Relaxed structures: I-42m Cu2CdSnTe4(101) on I-42d CuBS2(110)

3 cells of Cu2CdSnTe4(101) on 4 of CuBS2(110), with [13-1] along [1-11]; the film is strained by +1.0% and −2.6% in the plane and +1.2% along its normal. The learned potential PET-MAD placed the film on the substrate, for up to three pairs of terminations. DFT then relaxed up to 6 Å on each side of the interface, with the rest of the substrate held and the rest of the film rigid, and the same atoms of each slab alone.

The interface (44 B, 12 Cd, 68 Cu, 88 S, 12 Sn and 48 Te atoms), relaxed in r2SCAN+rVV10:
272
Lattice="-11.4327 0 0 -2.9409 -11.0907 0 0 0 56" pbc="T T F"
S -12.603 -10.493 7.184
S -6.887 -10.493 7.184
S -8.274 -4.948 7.184
S -2.558 -4.948 7.184
S -9.955 -7.499 7.808
S -4.238 -7.499 7.808
S -11.342 -1.954 7.808
S -5.626 -1.954 7.808
Cu -11.961 -8.531 7.972
Cu -6.245 -8.531 7.972
Cu -7.632 -2.986 7.972
Cu -1.916 -2.986 7.972
B -9.626 -5.634 8.114
B -3.91 -5.634 8.114
B -11.014 -0.088 8.114
B -5.297 -0.088 8.114
Cu -11.72 -11.061 9.211
Cu -6.004 -11.061 9.211
S -9.478 -10.306 9.21
S -3.762 -10.306 9.21
Cu -7.392 -5.516 9.211
Cu -1.675 -5.516 9.211
S -10.866 -4.761 9.21
S -5.149 -4.761 9.21
B -9.324 -8.367 9.406
B -3.608 -8.367 9.406
B -10.712 -2.822 9.406
B -4.995 -2.822 9.406
S -13.212 -7.764 9.63
S -7.496 -7.764 9.63
S -8.883 -2.219 9.63
S -3.167 -2.219 9.63
S -10.346 -7.793 10.982
S -4.63 -7.793 10.982
S -11.734 -2.248 10.982
S -6.018 -2.248 10.982
B -12.205 -8.313 11.18
B -6.489 -8.313 11.18
Cu -10.042 -5.571 11.182
Cu -4.325 -5.571 11.182
B -7.877 -2.768 11.18
B -2.16 -2.768 11.18
Cu -11.43 -0.026 11.182
Cu -5.713 -0.026 11.182
S -12.286 -10.251 11.334
S -6.569 -10.251 11.334
S -7.957 -4.705 11.334
S -2.241 -4.705 11.334
S -12.983 -7.478 12.742
S -7.267 -7.478 12.742
S -8.654 -1.933 12.742
S -2.938 -1.933 12.742
Cu -9.351 -8.318 12.928
Cu -3.635 -8.318 12.928
B -7.187 -5.545 12.928
B -1.471 -5.545 12.928
Cu -10.739 -2.773 12.928
Cu -5.022 -2.773 12.928
B -8.575 0 12.928
B -2.858 0 12.928
S -9.66 -10.544 13.114
S -3.943 -10.544 13.114
S -11.047 -4.999 13.114
S -5.331 -4.999 13.114
S -12.518 -10.544 14.501
S -6.801 -10.544 14.501
S -8.189 -4.999 14.501
S -2.473 -4.999 14.501
Cu -12.209 -8.318 14.687
Cu -6.493 -8.318 14.687
B -10.045 -5.545 14.687
B -4.329 -5.545 14.687
Cu -7.881 -2.773 14.687
Cu -2.164 -2.773 14.687
B -5.716 0 14.687
B 0 0 14.687
S -10.125 -7.478 14.873
S -4.408 -7.478 14.873
S -11.512 -1.933 14.873
S -5.796 -1.933 14.873
S -9.431 -10.251 16.259
S -3.715 -10.251 16.259
S -10.819 -4.706 16.259
S -5.102 -4.706 16.259
B -9.351 -8.318 16.445
B -3.635 -8.318 16.445
Cu -7.187 -5.545 16.445
Cu -1.471 -5.545 16.445
B -10.739 -2.773 16.445
B -5.022 -2.773 16.445
Cu -8.575 0 16.445
Cu -2.858 0 16.445
S -13.212 -7.771 16.631
S -7.495 -7.771 16.631
S -8.883 -2.226 16.631
S -3.167 -2.226 16.631
S -10.354 -7.771 18.018
S -4.637 -7.771 18.018
S -11.741 -2.226 18.018
S -6.025 -2.226 18.018
B -12.209 -8.318 18.204
B -6.493 -8.318 18.204
Cu -10.045 -5.545 18.204
Cu -4.329 -5.545 18.204
B -7.881 -2.773 18.204
B -2.164 -2.773 18.204
Cu -5.716 0 18.204
Cu 0 0 18.204
S -12.289 -10.251 18.39
S -6.573 -10.251 18.39
S -7.96 -4.706 18.39
S -2.244 -4.706 18.39
S -12.983 -7.478 19.777
S -7.267 -7.478 19.777
S -8.654 -1.933 19.777
S -2.938 -1.933 19.777
Cu -9.351 -8.318 19.963
Cu -3.635 -8.318 19.963
B -7.187 -5.545 19.963
B -1.471 -5.545 19.963
Cu -10.739 -2.773 19.963
Cu -5.022 -2.773 19.963
B -8.575 0 19.963
B -2.858 0 19.963
S -9.66 -10.544 20.149
S -3.943 -10.544 20.149
S -11.047 -4.999 20.149
S -5.331 -4.999 20.149
S -12.509 -10.539 21.55
S -6.81 -10.535 21.536
S -8.2 -4.991 21.541
S -2.466 -5.029 21.562
B -8.668 -11.088 21.743
Cu -12.196 -8.303 21.727
B -10.057 -5.566 21.732
B -4.332 -5.589 21.71
Cu -7.878 -2.762 21.717
Cu -2.147 -2.788 21.676
B -11.423 -0.001 21.713
Cu -6.536 -8.312 21.764
S -11.51 -1.934 21.85
S -10.105 -7.489 21.931
S -4.431 -7.512 21.901
S -5.799 -1.94 21.885
S -3.684 -10.27 23.289
S -5.086 -4.753 23.272
S -10.816 -4.705 23.301
Cu -5.785 -11.069 23.445
S -9.417 -10.243 23.352
B -10.712 -2.774 23.396
B -4.988 -2.822 23.421
B -9.293 -8.285 23.538
B -3.637 -8.328 23.489
Cu -7.226 -5.455 23.546
S -3.172 -2.226 23.61
S -8.893 -2.104 23.644
Cu -11.589 -10.841 23.686
S -13.23 -7.673 23.662
S -7.469 -7.713 23.741
Cu -1.572 -5.335 23.77
B -7.709 -3.136 24.643
B -12.086 -8.681 24.736
B -2.029 -3.204 24.682
S -11.783 -2.354 24.913
S -6.007 -2.398 24.987
S -4.55 -7.905 25.129
S -10.405 -7.828 25.087
Cu -4.182 -5.679 25.146
B -6.418 -8.529 25.201
Cu -11.412 -0.138 25.263
Cu -5.653 -0.113 25.286
S -6.5 -10.359 25.408
Cu -10.221 -5.495 25.437
S -8.081 -4.68 25.456
S -12.429 -10.169 25.66
S -2.355 -4.587 25.778
Sn -5.918 -4.983 27.231
Te -6.99 -7.729 27.347
Te -10.933 -4.149 27.719
Te -6.629 -0.186 27.678
Sn -11.7 -1.064 27.899
Sn -9.784 -8.589 28.178
Te -12.466 -7.66 28.403
Te -3.014 -0.534 28.605
Te -8.22 -3.852 28.845
Cu -12.58 -5.32 29.403
Cu -6.154 -9.214 29.518
Cu -7.882 -1.399 29.55
Te -3.703 -4.923 29.827
Te -10.232 -0.804 30.311
Te -8.384 -8.41 30.582
Cd -13.247 -9.093 30.706
Cd -3.561 -2.272 30.714
Cd -8.665 -5.649 30.989
Te -4.496 -8.421 31.393
Te -11.243 -4.694 31.519
Te -6.187 -1.19 31.459
Cu -4.417 -5.927 32.11
Cu -11.094 -2.24 32.246
Cu -9.29 -9.923 32.381
Te -11.607 -9.119 33.057
Te -6.815 -5.422 33.057
Te -2.024 -1.725 33.057
Sn -5.135 -10.085 33.644
Sn -11.776 -6.388 33.644
Sn -6.985 -2.692 33.644
Te -7.715 -9.195 34.239
Te -2.924 -5.499 34.239
Te -9.565 -1.802 34.239
Cu -12.482 -10.458 35.061
Cu -7.691 -6.761 35.061
Cu -2.9 -3.064 35.061
Te -3.419 -9.871 35.841
Te -10.061 -6.175 35.841
Te -5.269 -2.478 35.841
Cd -8.388 -10.816 36.443
Cd -3.597 -7.119 36.443
Cd -10.238 -3.422 36.443
Te -10.984 -9.923 37.077
Te -6.193 -6.226 37.077
Te -1.401 -2.529 37.077
Cu -10.96 -7.479 37.862
Cu -6.169 -3.782 37.862
Cu -1.378 -0.085 37.862
Te -6.68 -10.575 38.674
Te -1.889 -6.878 38.674
Te -8.531 -3.182 38.674
Sn -6.85 -7.845 39.261
Sn -2.059 -4.148 39.261
Sn -8.7 -0.451 39.261
Te -14.222 -10.652 39.856
Te -9.43 -6.955 39.856
Te -4.639 -3.258 39.856
Cu -2.764 -8.218 40.678
Cu -9.406 -4.521 40.678
Cu -4.615 -0.824 40.678
Te -5.134 -7.631 41.458
Te -11.776 -3.934 41.458
Te -6.985 -0.237 41.458
Cd -10.103 -8.576 42.061
Cd -5.312 -4.879 42.061
Cd -0.521 -1.182 42.061
Te -12.699 -7.683 42.695
Te -7.908 -3.986 42.695
Te -3.117 -0.289 42.695
Cu -6.034 -8.935 43.48
Cu -12.675 -5.238 43.48
Cu -7.884 -1.542 43.48
Te -8.386 -8.334 44.278
Te -3.594 -4.637 44.278
Te -10.236 -0.941 44.278
Sn -13.374 -9.318 44.869
Sn -8.583 -5.621 44.869
Sn -3.792 -1.924 44.869
Te -4.512 -8.358 45.496
Te -11.154 -4.662 45.496
Te -6.362 -0.965 45.496
Cu -9.044 -9.58 46.438
Cu -4.253 -5.883 46.438
Cu -10.894 -2.186 46.438
Te -11.575 -8.955 46.963
Te -6.784 -5.258 46.963
Te -1.992 -1.561 46.963
Cd -5.983 -9.982 47.27
Cd -12.624 -6.285 47.27
Cd -7.833 -2.588 47.27
Cu -12.466 -11.04 47.912
Cu -7.675 -7.343 47.912
Cu -2.884 -3.646 47.912
Te -8.146 -9.523 48.851
Te -3.355 -5.826 48.851
Te -9.997 -2.129 48.851

The strained slab of I-42m Cu2CdSnTe4(101) alone (12 Cd, 24 Cu, 12 Sn and 48 Te atoms), relaxed in r2SCAN+rVV10:
96
Lattice="-11.4327 0 0 -2.9409 -11.0907 0 0 0 34.56" pbc="T T F"
Te -4.816 -7.665 6.701
Te -11.488 -3.986 6.691
Te -6.634 -0.238 6.713
Te -12.865 -7.817 7.504
Te -8.023 -4.098 7.478
Te -3.284 -0.421 7.483
Sn -5.468 -5.24 7.649
Sn -10.3 -8.947 7.728
Sn -0.721 -1.587 7.677
Cu -5.98 -9.147 8.485
Cu -12.63 -5.447 8.503
Cu -7.795 -1.734 8.481
Te -8.233 -8.284 9.418
Te -3.466 -4.614 9.431
Te -10.091 -0.93 9.393
Cd -13.336 -9.248 9.918
Cd -8.527 -5.491 9.901
Cd -3.752 -1.82 9.913
Te -4.531 -8.489 10.547
Te -11.167 -4.784 10.549
Te -6.38 -1.073 10.559
Cu -9.239 -9.691 11.323
Cu -4.45 -6.032 11.34
Cu -11.088 -2.317 11.324
Te -11.612 -9.107 12.162
Te -6.821 -5.41 12.162
Te -2.029 -1.713 12.162
Sn -5.14 -10.074 12.749
Sn -11.781 -6.377 12.749
Sn -6.99 -2.68 12.749
Te -7.72 -9.184 13.343
Te -2.929 -5.487 13.343
Te -9.571 -1.79 13.343
Cu -12.487 -10.446 14.166
Cu -7.696 -6.749 14.166
Cu -2.905 -3.053 14.166
Te -3.424 -9.86 14.946
Te -10.066 -6.163 14.946
Te -5.275 -2.466 14.946
Cd -8.393 -10.804 15.548
Cd -3.602 -7.108 15.548
Cd -10.243 -3.411 15.548
Te -10.989 -9.912 16.182
Te -6.198 -6.215 16.182
Te -1.407 -2.518 16.182
Cu -10.965 -7.467 16.968
Cu -6.174 -3.77 16.968
Cu -1.383 -0.073 16.968
Te -6.686 -10.564 17.779
Te -1.894 -6.867 17.779
Te -8.536 -3.17 17.779
Sn -6.855 -7.833 18.366
Sn -2.064 -4.136 18.366
Sn -8.705 -0.44 18.366
Te -14.227 -10.64 18.961
Te -9.436 -6.944 18.961
Te -4.644 -3.247 18.961
Cu -2.77 -8.206 19.784
Cu -9.411 -4.509 19.784
Cu -4.62 -0.812 19.784
Te -5.14 -7.62 20.563
Te -11.781 -3.923 20.563
Te -6.99 -0.226 20.563
Cd -10.108 -8.564 21.166
Cd -5.317 -4.867 21.166
Cd -0.526 -1.17 21.166
Te -12.704 -7.671 21.8
Te -7.913 -3.974 21.8
Te -3.122 -0.277 21.8
Cu -6.039 -8.924 22.585
Cu -12.681 -5.227 22.585
Cu -7.889 -1.53 22.585
Te -8.391 -8.323 23.383
Te -3.6 -4.626 23.383
Te -10.241 -0.929 23.383
Sn -13.379 -9.306 23.974
Sn -8.588 -5.609 23.974
Sn -3.797 -1.913 23.974
Te -4.517 -8.347 24.601
Te -11.159 -4.65 24.601
Te -6.368 -0.953 24.601
Cu -9.049 -9.569 25.543
Cu -4.258 -5.872 25.543
Cu -10.899 -2.175 25.543
Te -11.58 -8.943 26.068
Te -6.789 -5.246 26.068
Te -1.998 -1.549 26.068
Cd -5.988 -9.97 26.375
Cd -12.63 -6.273 26.375
Cd -7.838 -2.576 26.375
Cu -12.472 -11.028 27.017
Cu -7.68 -7.331 27.017
Cu -2.889 -3.634 27.017
Te -8.151 -9.511 27.956
Te -3.36 -5.814 27.956
Te -10.002 -2.118 27.956

The interface (44 B, 12 Cd, 68 Cu, 88 S, 12 Sn and 48 Te atoms), relaxed in r2SCAN+rVV10:
272
Lattice="-11.4327 0 0 -2.9409 -11.0907 0 0 0 56" pbc="T T F"
S -12.603 -10.493 7.197
S -6.887 -10.493 7.197
S -8.274 -4.948 7.197
S -2.558 -4.948 7.197
S -9.955 -7.499 7.822
S -4.238 -7.499 7.822
S -11.342 -1.954 7.822
S -5.626 -1.954 7.822
Cu -11.961 -8.531 7.985
Cu -6.245 -8.531 7.985
Cu -7.632 -2.986 7.985
Cu -1.916 -2.986 7.985
B -9.626 -5.634 8.127
B -3.91 -5.634 8.127
B -11.014 -0.088 8.127
B -5.297 -0.088 8.127
Cu -11.72 -11.061 9.225
Cu -6.004 -11.061 9.225
S -9.478 -10.306 9.223
S -3.762 -10.306 9.223
Cu -7.392 -5.516 9.225
Cu -1.675 -5.516 9.225
S -10.866 -4.761 9.223
S -5.149 -4.761 9.223
B -9.324 -8.367 9.42
B -3.608 -8.367 9.42
B -10.712 -2.822 9.42
B -4.995 -2.822 9.42
S -13.212 -7.764 9.644
S -7.496 -7.764 9.644
S -8.883 -2.219 9.644
S -3.167 -2.219 9.644
S -10.346 -7.793 10.996
S -4.63 -7.793 10.996
S -11.734 -2.248 10.996
S -6.018 -2.248 10.996
B -12.205 -8.313 11.194
B -6.489 -8.313 11.194
Cu -10.042 -5.571 11.196
Cu -4.325 -5.571 11.196
B -7.877 -2.768 11.194
B -2.16 -2.768 11.194
Cu -11.43 -0.026 11.196
Cu -5.713 -0.026 11.196
S -12.286 -10.251 11.347
S -6.569 -10.251 11.347
S -7.957 -4.705 11.347
S -2.241 -4.705 11.347
S -12.983 -7.478 12.756
S -7.267 -7.478 12.756
S -8.654 -1.933 12.756
S -2.938 -1.933 12.756
Cu -9.351 -8.318 12.942
Cu -3.635 -8.318 12.942
B -7.187 -5.545 12.942
B -1.471 -5.545 12.942
Cu -10.739 -2.773 12.942
Cu -5.022 -2.773 12.942
B -8.575 0 12.942
B -2.858 0 12.942
S -9.66 -10.544 13.127
S -3.943 -10.544 13.127
S -11.047 -4.999 13.127
S -5.331 -4.999 13.127
S -12.518 -10.544 14.514
S -6.801 -10.544 14.514
S -8.189 -4.999 14.514
S -2.473 -4.999 14.514
Cu -12.209 -8.318 14.7
Cu -6.493 -8.318 14.7
B -10.045 -5.545 14.7
B -4.329 -5.545 14.7
Cu -7.881 -2.773 14.7
Cu -2.164 -2.773 14.7
B -5.716 0 14.7
B 0 0 14.7
S -10.125 -7.478 14.886
S -4.408 -7.478 14.886
S -11.512 -1.933 14.886
S -5.796 -1.933 14.886
S -9.431 -10.251 16.273
S -3.715 -10.251 16.273
S -10.819 -4.706 16.273
S -5.102 -4.706 16.273
B -9.351 -8.318 16.459
B -3.635 -8.318 16.459
Cu -7.187 -5.545 16.459
Cu -1.471 -5.545 16.459
B -10.739 -2.773 16.459
B -5.022 -2.773 16.459
Cu -8.575 0 16.459
Cu -2.858 0 16.459
S -13.212 -7.771 16.645
S -7.495 -7.771 16.645
S -8.883 -2.226 16.645
S -3.167 -2.226 16.645
S -10.354 -7.771 18.032
S -4.637 -7.771 18.032
S -11.741 -2.226 18.032
S -6.025 -2.226 18.032
B -12.209 -8.318 18.218
B -6.493 -8.318 18.218
Cu -10.045 -5.545 18.218
Cu -4.329 -5.545 18.218
B -7.881 -2.773 18.218
B -2.164 -2.773 18.218
Cu -5.716 0 18.218
Cu 0 0 18.218
S -12.289 -10.251 18.404
S -6.573 -10.251 18.404
S -7.96 -4.706 18.404
S -2.244 -4.706 18.404
S -12.983 -7.478 19.79
S -7.267 -7.478 19.79
S -8.654 -1.933 19.79
S -2.938 -1.933 19.79
Cu -9.351 -8.318 19.976
Cu -3.635 -8.318 19.976
B -7.187 -5.545 19.976
B -1.471 -5.545 19.976
Cu -10.739 -2.773 19.976
Cu -5.022 -2.773 19.976
B -8.575 0 19.976
B -2.858 0 19.976
S -9.66 -10.544 20.162
S -3.943 -10.544 20.162
S -11.047 -4.999 20.162
S -5.331 -4.999 20.162
S -6.79 -10.567 21.593
S -12.527 -10.547 21.58
S -8.167 -5.021 21.577
S -2.493 -4.992 21.565
Cu -12.203 -8.313 21.723
Cu -6.496 -8.329 21.728
B -10.028 -5.569 21.692
Cu -7.853 -2.784 21.709
B -5.716 -0.03 21.725
B -0.024 -0.008 21.75
B -4.353 -5.563 21.759
Cu -2.189 -2.757 21.754
S -10.111 -7.491 21.867
S -4.419 -7.496 21.925
S -5.774 -1.961 21.931
S -11.53 -1.93 21.875
S -10.816 -4.695 23.193
S -9.436 -10.251 23.267
S -3.703 -10.274 23.359
B -9.297 -8.319 23.427
S -5.084 -4.735 23.374
B -10.689 -2.776 23.398
B -3.619 -8.327 23.507
B -4.978 -2.796 23.525
S -13.23 -7.676 23.643
Cu -1.536 -5.354 23.635
S -8.867 -2.112 23.63
Cu -11.606 -10.849 23.737
S -7.457 -7.712 23.706
S -3.143 -2.167 23.744
Cu -5.876 -10.886 23.826
Cu -7.262 -5.341 23.785
B -12.046 -8.673 24.67
B -1.921 -3.242 24.726
B -7.754 -3.128 24.729
B -6.293 -8.744 24.789
S -10.347 -7.892 24.949
Cu -9.959 -5.714 24.944
S -11.656 -2.442 24.981
Cu -5.599 -0.188 25.017
S -4.61 -7.936 25.113
S -6.032 -2.388 25.105
Cu -11.413 -0.187 25.339
Cu -4.298 -5.626 25.373
S -12.445 -10.079 25.722
S -2.208 -4.723 25.669
S -8.262 -4.56 25.695
S -6.804 -10.165 25.802
Cu -2.813 -0.135 27.46
Cu -11.836 -9.035 27.709
Te -5.066 -4.954 27.8
Cu -7.509 -4.776 27.8
Te -0.453 -0.785 27.902
Te -9.423 -8.525 27.996
Cd -11.716 -3.379 28.755
Cd -4.869 -7.369 28.989
Cd -9.709 -10.905 29.191
Te -4.36 -1.231 29.217
Te -2.348 -8.565 29.258
Te -9.378 -4.907 29.394
Cu -4.346 -3.712 29.953
Cu -14.035 -10.939 30.13
Cu -9.146 -7.376 30.204
Te -6.748 -7.956 30.943
Te -1.994 -4.191 30.858
Te -8.749 -0.551 30.945
Sn -6.59 -10.714 31.441
Sn -13.168 -6.924 31.47
Sn -8.424 -3.283 31.474
Te -5.831 -4.17 32.021
Te -1.091 -0.47 32.118
Te -10.648 -7.88 32.153
Cu -10.65 -10.305 32.893
Cu -5.859 -6.608 32.893
Cu -1.068 -2.911 32.893
Te -8.28 -10.891 33.673
Te -3.489 -7.194 33.673
Te -10.131 -3.497 33.673
Cd -3.311 -9.947 34.275
Cd -9.953 -6.25 34.275
Cd -5.162 -2.553 34.275
Te -12.148 -10.839 34.909
Te -7.357 -7.143 34.909
Te -2.566 -3.446 34.909
Cu -7.381 -9.587 35.694
Cu -2.59 -5.89 35.694
Cu -9.231 -2.193 35.694
Te -5.019 -10.187 36.506
Te -11.661 -6.49 36.506
Te -6.869 -2.793 36.506
Sn -11.491 -9.221 37.093
Sn -6.7 -5.524 37.093
Sn -1.909 -1.827 37.093
Te -8.911 -10.11 37.688
Te -4.119 -6.413 37.688
Te -10.761 -2.717 37.688
Cu -4.144 -8.848 38.51
Cu -10.785 -5.151 38.51
Cu -5.994 -1.454 38.51
Te -13.207 -9.434 39.29
Te -8.415 -5.738 39.29
Te -3.624 -2.041 39.29
Cd -8.238 -8.49 39.892
Cd -3.446 -4.793 39.892
Cd -10.088 -1.096 39.892
Te -5.642 -9.383 40.526
Te -12.283 -5.686 40.526
Te -7.492 -1.989 40.526
Cu -12.307 -8.13 41.312
Cu -7.516 -4.433 41.312
Cu -2.725 -0.737 41.312
Te -9.945 -8.73 42.123
Te -5.154 -5.034 42.123
Te -0.363 -1.337 42.123
Sn -4.985 -7.764 42.71
Sn -11.626 -4.067 42.71
Sn -6.835 -0.37 42.71
Te -2.404 -8.654 43.305
Te -9.046 -4.957 43.305
Te -4.254 -1.26 43.305
Cu -9.043 -7.4 44.139
Cu -4.252 -3.703 44.139
Cu -10.894 -0.006 44.139
Te -6.653 -7.979 44.925
Te -1.862 -4.282 44.925
Te -8.504 -0.585 44.925
Cd -6.612 -10.726 45.571
Cd -13.254 -7.029 45.571
Cd -8.463 -3.333 45.571
Te -10.636 -8.034 46.07
Te -5.845 -4.337 46.07
Te -1.054 -0.64 46.07
Cu -10.445 -10.468 46.996
Cu -5.654 -6.771 46.996
Cu -0.862 -3.074 46.996
Sn -2.844 -9.903 47.785
Sn -9.486 -6.206 47.785
Sn -4.694 -2.51 47.785
Te -8.087 -10.866 48.015
Te -3.296 -7.169 48.015
Te -9.938 -3.472 48.015
Te -7.358 -7.425 48.847
Te -2.567 -3.728 48.847
Te -9.209 -0.031 48.847

The strained slab of I-42m Cu2CdSnTe4(101) alone (12 Cd, 24 Cu, 12 Sn and 48 Te atoms), relaxed in r2SCAN+rVV10:
96
Lattice="-11.4327 0 0 -2.9409 -11.0907 0 0 0 34.56" pbc="T T F"
Te -9.481 -8.451 6.612
Te -4.676 -4.766 6.603
Te -11.325 -1.069 6.612
Cu -11.67 -8.32 7.626
Cu -2.076 -0.925 7.637
Cu -6.839 -4.608 7.672
Cd -9.636 -10.668 8.161
Cd -4.848 -6.977 8.158
Cd -11.485 -3.283 8.165
Te -2.503 -8.645 8.511
Te -9.128 -4.942 8.509
Te -4.35 -1.247 8.508
Cu -9.245 -7.555 9.007
Cu -4.471 -3.868 8.999
Cu -11.099 -0.169 9.006
Te -6.778 -7.938 9.974
Te -1.99 -4.241 9.973
Te -8.628 -0.542 9.973
Sn -6.508 -10.673 10.612
Sn -13.151 -6.976 10.611
Sn -8.359 -3.276 10.613
Te -10.578 -7.887 11.177
Te -5.787 -4.191 11.178
Te -0.995 -0.495 11.179
Cu -10.633 -10.315 11.999
Cu -5.842 -6.618 11.999
Cu -1.05 -2.921 11.999
Te -8.263 -10.901 12.778
Te -3.472 -7.204 12.778
Te -10.113 -3.507 12.778
Cd -3.294 -9.957 13.381
Cd -9.935 -6.26 13.381
Cd -5.144 -2.563 13.381
Te -12.131 -10.849 14.015
Te -7.34 -7.153 14.015
Te -2.548 -3.456 14.015
Cu -7.363 -9.597 14.8
Cu -2.572 -5.9 14.8
Cu -9.214 -2.203 14.8
Te -5.002 -10.197 15.612
Te -11.643 -6.5 15.612
Te -6.852 -2.803 15.612
Sn -11.474 -9.23 16.199
Sn -6.682 -5.534 16.199
Sn -1.891 -1.837 16.199
Te -8.893 -10.12 16.794
Te -4.102 -6.423 16.794
Te -10.743 -2.727 16.794
Cu -4.126 -8.858 17.616
Cu -10.768 -5.161 17.616
Cu -5.977 -1.464 17.616
Te -13.189 -9.445 18.396
Te -8.398 -5.748 18.396
Te -3.607 -2.051 18.396
Cd -8.22 -8.5 18.998
Cd -3.429 -4.803 18.998
Cd -10.07 -1.106 18.998
Te -5.624 -9.393 19.632
Te -12.266 -5.696 19.632
Te -7.475 -1.999 19.632
Cu -12.29 -8.14 20.418
Cu -7.498 -4.443 20.418
Cu -2.707 -0.747 20.418
Te -9.928 -8.741 21.229
Te -5.137 -5.044 21.229
Te -11.778 -1.347 21.229
Sn -4.967 -7.774 21.816
Sn -11.609 -4.077 21.816
Sn -6.817 -0.38 21.816
Te -2.387 -8.664 22.411
Te -9.028 -4.967 22.411
Te -4.237 -1.27 22.411
Cu -9.026 -7.41 23.245
Cu -4.235 -3.713 23.245
Cu -10.876 -0.016 23.245
Te -6.636 -7.989 24.03
Te -1.845 -4.292 24.03
Te -8.486 -0.595 24.03
Cd -6.595 -10.736 24.677
Cd -13.236 -7.039 24.677
Cd -8.445 -3.342 24.677
Te -10.618 -8.044 25.176
Te -5.827 -4.347 25.176
Te -1.036 -0.65 25.176
Cu -10.427 -10.478 26.102
Cu -5.636 -6.781 26.102
Cu -0.845 -3.084 26.102
Sn -2.827 -9.913 26.89
Sn -9.468 -6.216 26.89
Sn -4.677 -2.519 26.89
Te -8.07 -10.876 27.121
Te -3.279 -7.179 27.121
Te -9.92 -3.482 27.121
Te -7.341 -7.435 27.953
Te -2.55 -3.738 27.953
Te -9.191 -0.041 27.953
